Relaxed structures from a DFT study of these cases:
- an O vacancy with added S near the interface of amorphous SiO2 on amorphous InGaZnO4 (model 2)
- an O vacancy near the interface of amorphous SiO2 on amorphous InGaZnO4 (model 2)

They can include metastable forms and reference structures, such as a clean host or a free molecule. Learned potentials proposed many of the starting structures, and made any amorphous part.

A periodic cell (Ga20In20O149SSi35Zn20, charge +1, net moment 1 μB), relaxed in r2SCAN:
245
Lattice="11 0 0 0 11 0 0 0 26.7144" pbc="T T T"
O 4.791 3.189 0.016
In 0.036 9.064 0.038
In 8.458 5.815 0.083
O 3.559 9.081 0.125
Zn 9.078 1.197 0.245
O 7.044 1.487 0.223
Zn 10.796 3.543 0.612
O 7.279 3.995 0.575
O 6.732 6.924 0.707
O 6.856 9.499 0.902
Zn 5.941 0.173 0.96
O 9.797 10.577 0.991
Ga 2.592 10.536 1.083
Zn 2.718 7.589 1.228
O 9.785 7.841 1.276
Zn 2.418 2.567 1.731
O 4.011 6.267 1.687
O 4.278 0.061 1.782
O 9.621 2.445 1.811
O 1.499 9.194 1.81
O 1.092 4.096 2.016
O 1.679 0.863 2.143
O 9.147 5.368 2.083
Zn 10.775 6.601 2.328
In 8.552 9.269 2.258
Zn 10.626 0.749 2.446
In 7.97 3.48 2.598
In 5.788 6.685 2.569
O 3.554 3.329 3.03
O 1.547 6.858 2.953
In 2.894 5.268 3.174
O 6.68 2.058 3.397
O 7.529 7.686 3.434
Ga 4.638 10.296 3.454
O 9.007 10.861 3.543
O 6.829 5.119 3.647
Ga 1.694 8.616 3.627
O 3.605 8.787 3.708
In 0.127 3.614 3.79
Ga 8.566 6.04 3.818
O 6.437 10.234 3.767
Zn 4.897 2.43 4.031
Zn 2.003 0.826 4.207
O 0.26 1.651 4.274
Ga 7.442 0.713 4.435
O 9.228 4.12 4.403
O 4.518 6.294 4.401
O 10.129 6.817 4.407
O 3.934 0.655 4.48
O 0.997 10.031 4.621
O 1.608 4.665 5.085
Zn 6.961 8.728 5.105
Zn 10.149 0.124 5.152
Ga 5.806 5.209 5.329
Ga 3.805 7.761 5.423
O 4.652 3.688 5.627
O 1.875 7.803 5.561
O 8.706 1.403 5.666
O 5.089 9.07 5.986
Ga 2.847 3.628 6.088
In 0.296 6.375 6.096
O 6.746 6.847 6.133
O 8.393 9.613 6.088
O 6.232 1.015 6.253
O 2.51 1.805 6.304
In 9.103 3.33 6.423
O 7.102 4.311 6.402
In 4.354 0.139 6.519
Ga 1.183 9.479 6.458
O 0.046 10.951 6.932
O 4.102 6.686 6.981
O 9.618 5.393 7.077
Zn 6.199 2.76 7.24
Zn 7.923 0.49 7.297
Ga 0.99 1.451 7.344
O 0.006 3.007 7.299
Ga 7.836 5.895 7.283
O 2.753 9.944 7.289
Zn 5.625 7.825 7.5
O 10.961 8.341 7.486
Ga 9.173 8.923 7.551
O 2.789 4.142 7.884
O 8.079 2.388 8.131
O 1.204 6.185 8.162
Ga 3.095 6.024 8.312
Zn 0.75 4.302 8.469
O 8.367 7.518 8.47
O 4.526 0.613 8.648
O 8.482 10.221 8.756
Zn 3.429 2.523 8.896
O 1.755 1.45 9.034
O 5.412 3.058 8.992
O 7.21 5.386 8.982
O 5.474 8.693 9.149
In 3.599 9.772 9.199
Ga 0.739 7.802 9.261
O 2.68 7.82 9.56
O 4.264 5.775 9.742
Ga 8.626 2.752 9.828
Ga 5.731 4.665 9.813
Ga 8.761 6.141 9.826
O 9.993 1.543 10.046
Zn 9.99 10.608 9.981
In 7.266 8.963 10.137
O 0.585 9.521 10.099
Ga 0.716 2.022 10.419
O 1.112 3.869 10.426
O 9.33 4.411 10.352
O 10.52 6.901 10.397
In 5.251 1.308 10.551
O 3.708 2.718 10.947
Ga 3.721 7.085 11.05
O 7.394 2.043 11.096
O 3.554 10.693 11.113
O 8.008 7.149 11.228
O 6.198 10.488 11.32
Zn 10.894 5.078 11.391
O 8.901 9.735 11.48
Ga 2.699 4.033 11.632
O 6.133 4.682 11.594
In 1.619 10.144 11.843
O 0.791 1.053 11.948
O 2.699 5.833 11.926
O 5.301 7.666 11.957
In 7.787 0.362 12.341
In 9.715 7.902 12.361
O 2.798 8.437 12.358
In 4.64 9.583 12.603
Zn 6.79 3.27 12.667
In 6.836 6.266 12.742
O 10.942 6.124 13.019
O 1.746 3.638 13.119
Zn 1.723 7.07 13.179
O 6.024 1.673 13.333
O 0.235 9.007 13.36
O 7.929 4.447 13.775
In 0.998 1.833 13.867
O 8.228 7.385 13.935
O 10.225 3.103 14.001
O 1.844 10.894 14.054
S 4.825 5.842 14.191
O 8.108 10.867 14.225
O 4.909 10.551 14.33
Si 5.222 1.086 14.638
In 0.719 4.778 14.573
Si 0.712 9.912 14.653
Si 8.973 3.748 14.792
O 3.845 1.974 14.88
O 1.752 6.533 15.164
O 10.557 10.936 15.176
Si 7.964 7.771 15.494
Si 8.996 10.546 15.493
O 1.509 3.058 15.605
O 3.704 8.242 15.598
O 6.377 8.151 15.625
O 8.201 2.749 15.77
O 9.839 4.832 15.819
Si 5.012 7.319 15.757
O 1.196 9.001 15.88
O 8.966 8.969 15.864
O 6.055 1.28 16.033
Si 3.044 2.759 16.05
Si 2.213 7.775 16.111
O 3.808 4.156 16.375
O 8.202 6.606 16.592
Si 7.485 1.62 16.692
O 8.47 0.347 16.779
O 4.905 6.442 17.097
Si 9.291 5.589 17.213
O 2.892 1.852 17.365
O 6.179 4.27 17.547
Si 4.707 4.881 17.503
O 2.332 7.478 17.675
O 10.427 6.334 18.087
O 7.392 2.148 18.216
O 8.654 4.491 18.184
O 0.601 0.805 18.366
Si 1.925 1.756 18.646
Si 7.292 3.714 18.579
O 4.004 4.692 18.922
O 1.401 3.202 19.162
Si 2.466 7.896 19.237
O 9.854 9.758 19.282
O 2.892 9.43 19.476
Si 10.784 0.078 19.578
O 2.891 1.069 19.749
Si 10.749 6.551 19.7
O 1.042 7.497 19.867
O 3.59 7.028 19.973
O 6.964 3.967 20.113
Si 3.777 5.474 20.325
O 9.829 1.143 20.356
O 10.989 5.084 20.364
O 9.587 7.412 20.439
Si 2.537 10.668 20.471
Si 1.168 3.973 20.578
Si 9.245 8.992 20.625
O 0.94 10.634 20.638
O 2.494 4.794 21.011
O 7.657 9.077 20.98
O 5.058 5.396 21.261
Si 6.365 4.498 21.515
O 0.922 2.832 21.703
Si 9.359 0.597 21.823
O 9.802 9.985 21.844
O 7.741 0.554 21.947
O 3.221 10.665 21.905
O 5.887 3.193 22.327
O 7.421 5.426 22.262
O 5.618 9.888 22.327
Si 7.207 10.026 22.25
O 10.04 1.516 22.957
Si 4.372 10.634 23.019
Si 0.472 2.263 23.151
O 8.838 7.421 23.35
O 9.699 5.025 23.387
O 4.892 1.075 23.526
Si 8.322 5.883 23.519
Si 5.331 2.61 23.702
O 7.829 9.729 23.726
O 1.403 1.225 24.008
O 3.985 3.379 24.236
O 0.535 3.495 24.181
O 1.013 6.016 24.292
O 3.791 9.847 24.291
Si 8.893 8.68 24.371
Si 10.846 4.906 24.49
O 6.493 2.831 24.82
O 10.328 9.201 24.819
O 7.623 5.629 24.923
O 3.308 7.296 24.856
Si 2.106 6.369 25.428
O 5.631 8.424 25.431
Si 4.029 8.665 25.354
Si 1.234 1.28 25.639
Si 3.495 3.528 25.765
O 8.204 8.18 25.784
O 2.763 4.948 25.984
O 10.292 4.916 26.038
O 10.823 1.865 26.181
O 2.419 2.35 26.265
O 1.552 10.82 26.254
Si 6.407 2.936 26.436
Si 6.779 8.281 26.532
O 1.342 7.173 26.607

A periodic cell (Ga20In20O149SSi35Zn20, charge +2), relaxed in r2SCAN:
245
Lattice="11 0 0 0 11 0 0 0 26.7144" pbc="T T T"
O 4.778 3.17 0.027
In 8.41 5.739 0.023
In 0.056 9.071 0.065
Zn 9.072 1.207 0.236
O 7.039 1.459 0.241
O 3.572 9.068 0.151
Zn 10.795 3.543 0.6
O 7.264 3.958 0.575
O 6.73 6.886 0.707
Zn 5.933 0.125 0.931
O 6.876 9.469 0.903
Ga 2.611 10.535 1.099
O 9.804 10.611 1.06
Zn 2.717 7.59 1.239
O 9.818 7.917 1.349
Zn 2.407 2.559 1.704
O 3.999 6.249 1.671
O 4.292 0.056 1.801
O 9.62 2.444 1.805
O 1.505 9.204 1.822
O 1.09 4.087 2.013
O 9.148 5.381 2.043
O 1.693 0.857 2.192
Zn 10.776 6.588 2.308
In 8.521 9.265 2.304
Zn 10.62 0.763 2.483
In 7.963 3.464 2.592
In 5.782 6.655 2.555
O 1.556 6.865 2.92
O 3.535 3.303 3.022
In 2.884 5.252 3.158
O 6.683 2.063 3.442
O 7.522 7.665 3.433
Ga 4.662 10.275 3.467
O 6.833 5.103 3.629
Ga 1.683 8.617 3.635
O 9.042 10.889 3.553
O 3.602 8.78 3.692
In 0.132 3.614 3.793
Ga 8.57 6.026 3.793
O 6.477 10.226 3.76
Zn 4.879 2.414 4.022
O 0.214 1.624 4.236
Zn 2.007 0.853 4.287
O 9.219 4.093 4.376
O 4.518 6.269 4.376
O 10.149 6.777 4.373
O 3.962 0.628 4.506
Ga 7.404 0.724 4.5
O 0.97 10.033 4.633
O 1.612 4.672 5.053
Zn 6.989 8.692 5.114
Zn 10.108 0.006 5.197
Ga 5.808 5.193 5.316
Ga 3.806 7.741 5.394
O 1.873 7.802 5.531
O 4.65 3.668 5.62
O 8.733 1.349 5.71
O 5.109 9.05 5.936
O 8.509 9.542 6.004
Ga 2.838 3.633 6.073
In 0.291 6.378 6.097
O 6.737 6.825 6.121
O 2.423 1.816 6.193
O 6.279 0.988 6.256
In 9.1 3.336 6.411
O 7.105 4.295 6.381
In 4.41 0.079 6.533
Ga 1.191 9.465 6.47
O 4.09 6.674 6.945
O 0.049 10.954 6.923
O 9.612 5.39 7.025
Zn 6.188 2.77 7.234
Ga 0.969 1.472 7.332
O 10.997 3.029 7.277
Ga 7.839 5.893 7.284
O 2.768 9.938 7.268
Zn 7.948 0.519 7.387
Zn 5.608 7.802 7.482
O 10.971 8.337 7.481
Ga 9.166 8.895 7.558
O 2.789 4.124 7.866
O 8.059 2.406 8.128
O 1.204 6.173 8.138
Ga 3.093 6.021 8.297
O 8.363 7.483 8.446
Zn 0.733 4.303 8.49
O 4.506 0.648 8.626
O 8.463 10.19 8.738
Zn 3.44 2.526 8.897
O 1.766 1.462 8.998
O 5.411 3.066 8.979
O 7.24 5.344 8.972
O 5.488 8.814 9.03
In 3.571 9.796 9.206
Ga 0.745 7.798 9.269
O 2.685 7.817 9.527
O 4.303 5.807 9.688
Ga 8.641 2.749 9.838
Ga 5.744 4.672 9.813
Ga 8.777 6.127 9.833
O 10.008 1.521 9.955
Zn 9.959 10.576 10.005
O 0.593 9.527 10.08
In 7.186 8.916 10.207
O 9.383 4.397 10.309
Ga 0.717 2.006 10.402
O 1.126 3.851 10.417
O 10.53 6.89 10.384
In 5.256 1.319 10.575
O 3.717 2.724 10.922
Ga 3.75 7.103 11.021
O 7.411 2.057 11.095
O 3.535 10.705 11.104
O 8.019 7.116 11.23
O 6.186 10.527 11.309
Zn 10.91 5.058 11.408
O 8.864 9.713 11.475
Ga 2.708 4.027 11.642
O 6.14 4.689 11.582
O 5.378 7.789 11.735
O 0.762 1.042 11.93
O 2.745 5.829 11.891
In 1.607 10.128 11.853
In 7.779 0.373 12.349
O 2.822 8.417 12.338
In 9.707 7.874 12.391
In 4.634 9.587 12.6
Zn 6.787 3.3 12.7
In 6.755 6.319 12.743
O 10.97 6.118 13.012
O 1.733 3.634 13.105
Zn 1.777 7.033 13.183
O 6.002 1.684 13.308
O 0.235 9.008 13.338
O 7.949 4.452 13.767
In 0.982 1.823 13.861
O 8.209 7.396 13.923
O 10.225 3.099 13.989
O 1.844 10.884 14.025
S 4.879 5.776 14.235
O 8.12 10.886 14.223
O 4.91 10.557 14.315
Si 5.218 1.094 14.633
In 0.721 4.765 14.593
Si 0.718 9.901 14.643
Si 8.976 3.742 14.79
O 3.844 1.977 14.891
O 1.758 6.516 15.154
O 10.568 10.929 15.169
Si 7.957 7.767 15.493
Si 9.004 10.544 15.491
O 1.495 3.027 15.593
O 6.372 8.127 15.642
O 3.717 8.201 15.59
O 8.207 2.739 15.763
O 9.848 4.816 15.823
Si 5.02 7.26 15.762
O 8.966 8.966 15.846
O 1.212 8.985 15.857
O 6.067 1.271 16.015
Si 3.025 2.736 16.069
Si 2.226 7.757 16.106
O 3.741 4.139 16.436
O 8.217 6.6 16.58
Si 7.49 1.612 16.688
O 8.479 0.342 16.778
O 4.88 6.433 17.138
Si 9.289 5.578 17.215
O 2.857 1.799 17.361
O 6.16 4.243 17.514
Si 4.69 4.866 17.52
O 2.312 7.465 17.672
O 10.421 6.316 18.099
O 7.388 2.138 18.211
O 8.635 4.486 18.178
O 0.577 0.786 18.391
Si 7.27 3.707 18.561
Si 1.909 1.727 18.658
O 4.038 4.661 18.964
O 1.402 3.182 19.169
Si 2.455 7.876 19.235
O 9.834 9.738 19.313
O 2.875 9.41 19.477
Si 10.766 0.056 19.602
Si 10.743 6.53 19.71
O 2.873 1.045 19.767
O 1.034 7.477 19.874
O 3.58 7.009 19.973
O 6.922 3.971 20.09
Si 3.775 5.463 20.345
O 9.811 1.117 20.392
O 10.984 5.062 20.374
O 9.584 7.387 20.464
Si 2.52 10.639 20.48
Si 1.168 3.957 20.58
Si 9.238 8.964 20.653
O 0.924 10.61 20.66
O 2.489 4.778 21.026
O 7.651 9.045 21.019
O 5.043 5.402 21.307
Si 6.363 4.511 21.502
O 0.918 2.815 21.711
Si 9.354 0.568 21.857
O 9.791 9.953 21.883
O 3.203 10.619 21.919
O 7.737 0.524 22.005
O 7.449 5.446 22.207
O 5.92 3.209 22.344
Si 7.199 9.994 22.282
O 5.61 9.862 22.363
O 10.044 1.49 22.988
Si 4.359 10.623 23.023
Si 0.475 2.244 23.153
O 9.7 4.983 23.378
O 8.899 7.392 23.38
O 4.866 1.08 23.497
Si 8.334 5.862 23.483
Si 5.329 2.604 23.689
O 7.806 9.674 23.765
O 1.409 1.207 24.02
O 3.988 3.379 24.241
O 0.549 3.475 24.195
O 1.003 6.01 24.303
O 3.798 9.864 24.331
Si 8.899 8.654 24.392
Si 10.848 4.885 24.479
O 6.48 2.784 24.83
O 7.59 5.59 24.867
O 3.299 7.299 24.876
O 10.307 9.237 24.872
Si 2.097 6.364 25.436
O 5.635 8.408 25.449
Si 4.035 8.661 25.366
Si 1.232 1.272 25.642
Si 3.491 3.525 25.763
O 8.224 8.11 25.805
O 2.755 4.942 25.993
O 10.278 4.902 26.027
O 10.82 1.85 26.195
O 2.411 2.346 26.279
O 1.552 10.82 26.288
Si 6.386 2.898 26.438
Si 6.791 8.244 26.535
O 1.334 7.17 26.621

A periodic cell (Ga20In20O149SSi35Zn20, charge +2), relaxed in r2SCAN:
245
Lattice="11 0 0 0 11 0 0 0 26.7144" pbc="T T T"
O 4.777 3.174 0.024
In 8.412 5.747 0.03
In 0.054 9.07 0.069
Zn 9.068 1.204 0.228
O 7.036 1.463 0.233
O 3.568 9.072 0.153
Zn 10.79 3.542 0.598
O 7.262 3.964 0.575
O 6.733 6.893 0.718
Zn 5.931 0.135 0.936
O 6.871 9.475 0.907
Ga 2.607 10.538 1.101
O 9.799 10.609 1.056
Zn 2.716 7.594 1.242
O 9.814 7.91 1.35
Zn 2.4 2.561 1.7
O 3.999 6.253 1.676
O 4.288 0.058 1.803
O 9.612 2.443 1.798
O 1.501 9.207 1.824
O 1.085 4.09 2.009
O 9.146 5.378 2.05
O 1.689 0.859 2.196
Zn 10.774 6.584 2.312
In 8.516 9.257 2.304
Zn 10.61 0.763 2.477
In 7.958 3.461 2.588
In 5.78 6.656 2.565
O 1.551 6.866 2.923
O 3.531 3.303 3.015
In 2.884 5.253 3.159
O 6.678 2.05 3.425
O 7.521 7.66 3.448
Ga 4.654 10.269 3.466
O 6.831 5.097 3.634
Ga 1.678 8.619 3.638
O 9.041 10.877 3.551
O 3.595 8.775 3.697
In 0.13 3.621 3.79
Ga 8.568 6.021 3.799
O 6.469 10.213 3.761
Zn 4.875 2.407 4.011
O 0.199 1.629 4.223
Zn 1.998 0.864 4.295
O 9.214 4.088 4.376
O 4.515 6.265 4.386
O 10.146 6.762 4.394
O 3.957 0.624 4.507
Ga 7.397 0.711 4.485
O 0.961 10.038 4.634
O 1.611 4.677 5.047
Zn 6.979 8.679 5.132
Zn 10.115 0.01 5.192
Ga 5.808 5.181 5.319
Ga 3.795 7.733 5.405
O 1.862 7.808 5.531
O 4.657 3.654 5.605
O 8.725 1.33 5.694
O 5.107 9.033 5.941
O 8.495 9.543 6.02
Ga 2.835 3.629 6.069
In 0.314 6.367 6.101
O 6.724 6.804 6.145
O 6.277 0.98 6.244
O 2.383 1.821 6.163
In 9.086 3.306 6.388
O 7.11 4.283 6.389
In 4.417 0.063 6.528
Ga 1.188 9.481 6.474
O 0.05 10.975 6.923
O 4.045 6.674 6.964
O 9.633 5.366 7.068
Zn 6.175 2.756 7.237
Ga 0.96 1.505 7.35
O 10.964 3.04 7.302
Ga 7.839 5.872 7.297
O 2.772 9.94 7.261
Zn 7.936 0.485 7.368
Zn 5.571 7.776 7.504
O 10.981 8.345 7.491
Ga 9.175 8.894 7.564
O 2.842 4.094 7.841
O 8.048 2.374 8.111
O 1.177 6.143 8.173
Ga 3.059 5.925 8.289
O 8.374 7.471 8.433
O 4.506 0.668 8.611
Zn 0.247 4.44 8.596
O 8.467 10.183 8.746
Zn 3.424 2.547 8.898
O 1.777 1.442 9.003
O 5.431 3.067 8.997
O 7.251 5.338 8.997
O 5.494 8.845 9.016
In 3.566 9.822 9.204
Ga 0.766 7.821 9.275
O 2.683 7.856 9.536
O 4.294 5.816 9.681
Ga 8.658 2.747 9.8
Ga 5.737 4.683 9.824
Ga 8.789 6.167 9.823
O 10.029 1.534 9.95
Zn 9.961 10.59 10.007
O 9.542 4.418 10.067
O 0.592 9.548 10.09
In 7.172 8.938 10.221
Ga 0.741 2.03 10.397
O 1.14 3.871 10.425
O 10.542 6.919 10.395
In 5.26 1.348 10.56
O 3.723 2.751 10.92
Ga 3.747 7.132 11.003
O 7.456 2.115 11.102
O 3.544 10.735 11.101
O 8.034 7.121 11.234
O 6.198 10.576 11.3
Zn 10.985 5.12 11.406
O 8.857 9.73 11.48
Ga 2.713 4.056 11.636
O 6.147 4.718 11.589
O 5.391 7.827 11.701
O 0.778 1.071 11.931
O 2.728 5.864 11.872
In 1.617 10.154 11.853
In 7.793 0.414 12.346
O 2.838 8.446 12.345
In 9.71 7.902 12.404
In 4.643 9.618 12.591
Zn 6.791 3.333 12.714
In 6.745 6.356 12.745
O 10.975 6.144 13.022
O 1.777 3.666 13.127
Zn 1.793 7.065 13.193
O 6.011 1.712 13.303
O 0.247 9.03 13.342
O 7.971 4.484 13.757
In 1.005 1.851 13.857
O 8.204 7.428 13.924
O 10.246 3.132 13.983
O 1.857 10.906 14.025
S 4.878 5.814 14.237
O 8.129 10.909 14.217
O 4.929 10.579 14.309
Si 5.229 1.117 14.628
In 0.742 4.787 14.603
Si 0.729 9.927 14.645
Si 8.994 3.772 14.783
O 3.851 1.991 14.893
O 1.767 6.546 15.159
O 10.577 10.955 15.164
Si 7.961 7.794 15.497
Si 9.014 10.57 15.486
O 1.501 3.041 15.603
O 3.724 8.233 15.606
O 6.378 8.153 15.657
O 8.22 2.766 15.751
O 9.862 4.841 15.823
Si 5.024 7.287 15.771
O 8.974 8.992 15.844
O 1.218 9.014 15.863
O 6.08 1.3 16.008
Si 3.034 2.751 16.073
Si 2.232 7.786 16.115
O 3.75 4.155 16.436
O 8.23 6.625 16.579
Si 7.503 1.641 16.679
O 8.491 0.369 16.772
O 4.88 6.455 17.143
Si 9.3 5.601 17.215
O 2.867 1.814 17.366
O 6.168 4.27 17.517
Si 4.694 4.886 17.521
O 2.31 7.486 17.68
O 10.432 6.337 18.102
O 7.401 2.164 18.203
O 8.642 4.511 18.178
O 0.584 0.798 18.393
Si 7.279 3.731 18.56
Si 1.916 1.74 18.66
O 4.04 4.676 18.962
O 1.405 3.195 19.17
Si 2.457 7.892 19.243
O 9.84 9.749 19.314
O 2.879 9.425 19.485
Si 10.771 0.069 19.603
Si 10.749 6.545 19.714
O 2.878 1.06 19.772
O 1.038 7.492 19.885
O 3.583 7.022 19.977
O 6.931 3.985 20.091
Si 3.778 5.475 20.345
O 9.812 1.128 20.391
O 10.989 5.075 20.375
O 9.586 7.399 20.466
Si 2.523 10.655 20.486
Si 1.171 3.969 20.582
Si 9.241 8.976 20.654
O 0.926 10.626 20.664
O 2.493 4.789 21.027
O 7.653 9.056 21.018
O 5.047 5.414 21.305
Si 6.365 4.52 21.502
O 0.92 2.827 21.713
Si 9.354 0.579 21.856
O 9.793 9.965 21.884
O 3.204 10.633 21.925
O 7.737 0.534 22.006
O 7.447 5.452 22.215
O 5.915 3.216 22.339
Si 7.2 10.004 22.282
O 5.611 9.87 22.362
O 10.044 1.501 22.988
Si 4.362 10.631 23.026
Si 0.476 2.254 23.153
O 9.697 4.989 23.383
O 8.899 7.399 23.385
O 4.872 1.087 23.502
Si 8.333 5.87 23.49
Si 5.329 2.613 23.687
O 7.806 9.682 23.766
O 1.409 1.214 24.019
O 3.987 3.385 24.239
O 0.549 3.481 24.198
O 1 6.017 24.305
O 3.802 9.871 24.334
Si 8.897 8.662 24.396
Si 10.846 4.891 24.483
O 6.482 2.8 24.826
O 7.591 5.601 24.875
O 3.295 7.306 24.875
O 10.305 9.244 24.876
Si 2.096 6.37 25.437
Si 4.033 8.666 25.368
O 5.632 8.407 25.454
Si 1.231 1.276 25.64
Si 3.49 3.53 25.761
O 8.221 8.12 25.809
O 2.755 4.948 25.993
O 10.277 4.907 26.031
O 10.817 1.851 26.192
O 2.409 2.351 26.278
O 1.551 10.825 26.29
Si 6.385 2.905 26.434
Si 6.788 8.25 26.54
O 1.333 7.173 26.624

A periodic cell (Ga20In20O149SSi35Zn20, charge +2), relaxed in r2SCAN:
245
Lattice="11 0 0 0 11 0 0 0 26.7144" pbc="T T T"
O 4.721 3.221 0.001
In 8.393 5.807 0.094
O 3.509 9.094 0.137
In 10.967 9.07 0.071
Zn 9.008 1.202 0.228
O 6.97 1.498 0.163
Zn 10.732 3.546 0.594
O 7.212 3.992 0.566
O 6.696 6.927 0.756
Zn 5.862 0.183 0.887
O 6.758 9.497 0.935
O 9.71 10.586 1.01
Ga 2.528 10.552 1.072
Zn 2.654 7.6 1.217
O 9.72 7.856 1.324
Zn 2.344 2.58 1.723
O 3.928 6.279 1.708
O 4.216 0.091 1.759
O 9.558 2.462 1.828
O 1.452 9.205 1.817
O 1.012 4.115 2.016
O 1.601 0.873 2.145
O 9.057 5.364 2.11
In 8.46 9.258 2.28
Zn 10.54 0.743 2.438
Zn 10.688 6.593 2.36
In 7.875 3.477 2.589
In 5.707 6.682 2.589
O 1.459 6.867 2.984
O 3.451 3.337 3.056
In 2.794 5.274 3.176
O 6.591 2.046 3.384
Ga 4.551 10.318 3.418
O 7.428 7.68 3.487
Ga 1.617 8.623 3.626
O 8.897 10.85 3.563
In 0 3.588 3.743
O 6.728 5.109 3.681
Ga 8.463 6.028 3.837
O 3.522 8.82 3.772
O 6.316 10.211 3.845
Zn 4.819 2.447 4.019
Zn 1.9 0.811 4.185
O 0.16 1.638 4.281
O 3.832 0.674 4.448
Ga 7.34 0.703 4.436
O 9.128 4.109 4.424
O 4.429 6.308 4.422
O 10.023 6.808 4.427
O 0.888 10.015 4.622
Zn 10.054 0.13 5.149
O 1.481 4.634 5.094
Zn 6.824 8.702 5.158
Ga 5.695 5.217 5.362
Ga 3.71 7.766 5.453
O 4.544 3.679 5.648
O 1.776 7.785 5.605
O 8.601 1.388 5.678
Ga 2.725 3.58 6.06
In 0.182 6.321 6.081
O 4.979 9.043 6.133
O 8.236 9.609 6.141
O 6.12 1.034 6.238
O 6.633 6.844 6.239
O 2.397 1.766 6.322
In 8.991 3.31 6.431
O 6.991 4.307 6.435
Ga 1.057 9.444 6.449
In 4.244 0.142 6.461
O 10.914 10.905 6.945
O 3.999 6.636 6.978
O 9.496 5.363 7.121
Zn 6.071 2.764 7.228
Zn 7.795 0.468 7.283
O 2.614 9.992 7.265
Ga 0.879 1.393 7.36
O 10.86 2.93 7.362
Ga 7.721 5.851 7.356
O 10.803 8.291 7.47
Zn 5.479 7.762 7.627
Ga 9.025 8.895 7.576
O 2.646 4.068 7.876
O 7.959 2.357 8.159
Ga 2.938 5.918 8.217
O 1.044 6.098 8.156
Zn 0.575 4.243 8.511
O 4.474 0.587 8.586
O 8.245 7.513 8.583
O 8.325 10.206 8.785
Zn 3.293 2.481 8.901
O 5.309 3.099 8.995
O 1.629 1.392 9.068
O 7.103 5.345 9.075
In 3.515 9.754 9.112
Ga 0.541 7.745 9.199
O 2.467 7.818 9.386
O 5.282 8.496 9.401
O 4.152 5.77 9.676
Ga 8.525 2.753 9.838
Ga 5.622 4.659 9.94
Ga 8.62 6.107 9.945
O 0.407 9.47 10.046
Zn 9.843 10.591 9.975
O 9.852 1.514 10.152
In 7.202 8.908 10.174
In 5.278 1.359 10.388
O 9.262 4.385 10.393
Ga 0.595 1.979 10.458
O 1.026 3.812 10.482
O 10.403 6.869 10.459
Ga 3.394 7.031 10.814
O 3.676 2.667 10.928
O 3.413 10.731 10.982
O 7.264 2.087 11.119
O 6.114 10.537 11.273
O 7.843 7.092 11.357
Zn 10.817 5.021 11.474
O 8.805 9.673 11.508
Ga 2.659 3.96 11.636
In 1.527 10.085 11.682
O 5.947 4.741 11.761
O 2.664 5.763 11.896
O 0.709 0.989 11.98
O 2.936 8.324 12.11
In 7.735 0.357 12.325
In 9.708 7.86 12.392
In 4.485 9.783 12.477
Zn 6.678 3.246 12.74
In 6.877 6.195 13.045
O 0.017 6.057 13.082
O 1.856 3.546 13.186
Zn 1.796 7.026 13.176
O 5.578 8.123 13.22
O 0.406 8.906 13.263
O 6.119 1.552 13.498
O 8.017 4.392 13.702
O 2.214 10.654 13.767
In 1.029 1.742 13.869
O 8.414 7.377 14.024
O 8.599 0.258 14.096
O 10.343 3.146 14.118
O 5.301 10.284 14.397
Si 1.047 9.807 14.506
In 0.875 4.719 14.651
Si 5.47 0.876 14.835
Si 9.039 3.794 14.816
Si 5.403 8.5 14.835
O 0.03 0.023 14.985
S 5.268 6.133 14.977
O 3.98 1.485 15.078
O 2.052 6.506 15.119
Si 9.428 10.729 15.327
O 3.882 8.526 15.424
Si 8.246 8.001 15.522
O 1.662 2.843 15.598
O 9.388 9.143 15.602
O 6.764 8.645 15.712
O 8.167 2.844 15.765
O 1.39 8.925 15.787
O 9.835 4.902 15.85
Si 2.55 7.8 16.019
Si 3.165 2.466 16.09
O 6.376 1.021 16.173
O 4.066 3.79 16.214
O 5.785 5.674 16.485
O 8.979 0.488 16.658
Si 7.803 1.591 16.724
O 8.46 6.929 16.693
Si 9.292 5.673 17.248
Si 4.896 4.574 17.342
O 2.971 1.728 17.488
O 2.77 7.574 17.579
O 5.952 3.688 18.135
O 8.386 4.662 18.083
O 10.495 6.189 18.176
O 7.839 2.059 18.261
O 0.644 0.74 18.365
O 3.854 5.122 18.422
Si 1.929 1.711 18.711
Si 7.433 3.541 18.757
O 1.387 3.175 19.144
Si 2.663 7.958 19.159
O 9.819 9.736 19.294
O 3.063 9.492 19.441
Si 10.818 0.004 19.567
O 1.163 7.592 19.607
Si 10.918 6.583 19.718
O 2.838 1.101 19.9
Si 3.937 5.497 20.008
O 3.66 7.077 20.056
O 9.936 1.123 20.354
O 7.458 3.691 20.35
O 0.285 5.19 20.471
O 9.775 7.423 20.518
Si 2.567 10.625 20.499
Si 1.369 3.978 20.567
O 5.404 5.263 20.571
O 0.972 10.461 20.579
Si 9.305 8.973 20.678
O 2.833 4.633 20.805
O 7.716 9.027 21.041
Si 6.497 4.452 21.423
O 1.078 2.9 21.743
Si 9.413 0.609 21.809
O 7.792 0.554 21.911
O 9.849 9.997 21.875
O 3.194 10.568 21.956
O 5.725 3.342 22.294
O 7.307 5.512 22.294
O 5.644 9.933 22.314
Si 7.239 10.04 22.252
O 10.084 1.574 22.911
Si 4.389 10.655 23.017
Si 0.511 2.318 23.142
O 4.854 1.141 23.434
O 9.597 5.021 23.406
O 8.799 7.442 23.398
Si 8.243 5.917 23.544
Si 5.235 2.682 23.657
O 7.818 9.773 23.752
O 1.403 1.271 24.029
O 3.876 3.393 24.232
O 0.493 3.535 24.191
O 0.915 6.061 24.291
O 3.862 9.924 24.349
Si 8.852 8.706 24.41
Si 10.767 4.93 24.488
O 6.403 2.893 24.778
O 3.203 7.364 24.831
O 7.539 5.669 24.949
O 10.289 9.222 24.857
Si 2.022 6.414 25.413
Si 3.986 8.686 25.363
O 5.57 8.357 25.462
Si 1.177 1.306 25.647
Si 3.415 3.567 25.763
O 8.153 8.218 25.826
O 10.225 4.933 26.044
O 2.699 4.999 25.969
O 10.752 1.873 26.18
O 2.337 2.398 26.298
O 1.494 10.844 26.259
Si 6.331 2.96 26.397
O 1.269 7.195 26.616
Si 6.72 8.273 26.561
